Relaxed surfaces of VPO5 (P4/n)

Miller indices refer to the conventional cell with roughly a = 6.2 Å, c = 4.0 Å. A slab's termination, or an adsorbate's site, needn't be the most stable one. Unless it was free, the lattice is the bulk crystal's, which may come from another functional.

A (001) slab (30 O, 6 P and 6 V atoms), relaxed in r2SCAN+rVV10:
42
Lattice="6.1597 0 0 0 6.1597 0 0 0 24.9844" pbc="T T F"
O 4.62 4.62 7.238
O 5.865 1.473 7.37
O 3.374 1.607 7.37
O 1.473 3.374 7.37
O 1.607 5.865 7.37
V 1.54 1.54 7.807
P 4.62 1.54 8.278
P 1.54 4.62 8.278
V 4.62 4.62 8.791
O 4.549 0.305 9.181
O 4.691 2.775 9.181
O 2.775 4.549 9.181
O 0.305 4.691 9.181
O 1.54 1.54 9.371
O 4.62 4.62 11.43
O 5.861 1.442 11.593
O 3.378 1.638 11.593
O 1.442 3.378 11.593
O 1.638 5.861 11.593
V 1.54 1.54 11.987
P 4.62 1.54 12.492
P 1.54 4.62 12.492
V 4.62 4.62 12.997
O 4.522 0.299 13.391
O 4.718 2.781 13.391
O 2.781 4.522 13.391
O 0.299 4.718 13.391
O 1.54 1.54 13.555
O 4.62 4.62 15.614
O 5.855 1.469 15.804
O 3.385 1.611 15.804
O 1.469 3.385 15.804
O 1.611 5.855 15.804
V 1.54 1.54 16.193
P 4.62 1.54 16.706
P 1.54 4.62 16.706
V 4.62 4.62 17.177
O 4.553 0.294 17.614
O 4.687 2.785 17.614
O 2.785 4.553 17.614
O 0.294 4.687 17.614
O 1.54 1.54 17.747

A (001) slab (50 O, 10 P and 10 V atoms), relaxed in r2SCAN+rVV10 with the first 26 atoms held:
70
Lattice="6.1597 0 0 0 6.1597 0 0 0 33.2962" pbc="T T F"
V 4.62 4.62 13.006
O 4.479 0.3 13.388
O 4.76 2.78 13.388
O 2.78 4.479 13.388
O 0.3 4.76 13.388
O 1.54 1.54 13.549
O 4.62 4.62 15.592
O 5.86 1.4 15.752
O 3.38 1.68 15.752
O 1.4 3.38 15.752
O 1.68 5.86 15.752
V 1.54 1.54 16.135
P 4.62 1.54 16.648
P 1.54 4.62 16.648
V 4.62 4.62 17.161
O 4.479 0.3 17.544
O 4.76 2.78 17.544
O 2.78 4.479 17.544
O 0.3 4.76 17.544
O 1.54 1.54 17.704
O 4.62 4.62 19.748
O 5.86 1.4 19.908
O 3.38 1.68 19.908
O 1.4 3.38 19.908
O 1.68 5.86 19.908
V 1.54 1.54 20.291
O 4.62 4.62 7.245
O 5.865 1.462 7.376
O 3.374 1.618 7.376
O 1.462 3.374 7.376
O 1.618 5.865 7.376
V 1.54 1.54 7.814
P 4.62 1.54 8.283
P 1.54 4.62 8.283
V 4.62 4.62 8.799
O 4.537 0.305 9.186
O 4.703 2.775 9.186
O 2.775 4.537 9.186
O 0.305 4.703 9.186
O 1.54 1.54 9.378
O 4.62 4.62 11.437
O 5.86 1.404 11.594
O 3.379 1.676 11.594
O 1.404 3.379 11.594
O 1.676 5.86 11.594
V 1.54 1.54 11.981
P 4.62 1.54 12.492
P 1.54 4.62 12.492
P 4.62 1.54 20.804
P 1.54 4.62 20.804
V 4.62 4.62 21.316
O 4.484 0.299 21.702
O 4.756 2.78 21.702
O 2.78 4.484 21.702
O 0.299 4.756 21.702
O 1.54 1.54 21.859
O 4.62 4.62 23.919
O 5.855 1.457 24.11
O 3.385 1.623 24.11
O 1.457 3.385 24.11
O 1.623 5.855 24.11
V 1.54 1.54 24.497
P 4.62 1.54 25.013
P 1.54 4.62 25.013
V 4.62 4.62 25.483
O 4.542 0.295 25.92
O 4.698 2.785 25.92
O 2.785 4.542 25.92
O 0.295 4.698 25.92
O 1.54 1.54 26.051
